Relaxed crystal structures

AgMg2InS4 (Cm), relaxed in r2SCAN:
{"group": "Cm", "cell": {"a": 14.794, "b": 4.067, "c": 7.064, "beta": 117.36}, "sites": [["Ag", "2a", 0, 0, 0], ["Mg", "2a", 0.2298, 0, 0.5718], ["Mg", "2a", 0.7373, 0, 0.086], ["In", "2a", 0.4774, 0, 0.513], ["S", "2a", 0.1899, 0, 0.1998], ["S", "2a", 0.4143, 0, 0.7735], ["S", "2a", 0.6698, 0, 0.6888], ["S", "2a", 0.9283, 0, 0.2777]]}

AgMg2InS4 (Pmn21), relaxed in r2SCAN:
{"group": "Pmn2_1", "cell": {"a": 8.199, "b": 6.972, "c": 6.622}, "sites": [["Mg", "4b", 0.2504, 0.332, 0], ["Ag", "2a", 0, 0.8337, 0.0047], ["In", "2a", 0, 0.1728, 0.5008], ["S", "4b", 0.2443, 0.3388, 0.3706], ["S", "2a", 0, 0.8342, 0.3917], ["S", "2a", 0, 0.1831, 0.8748]]}
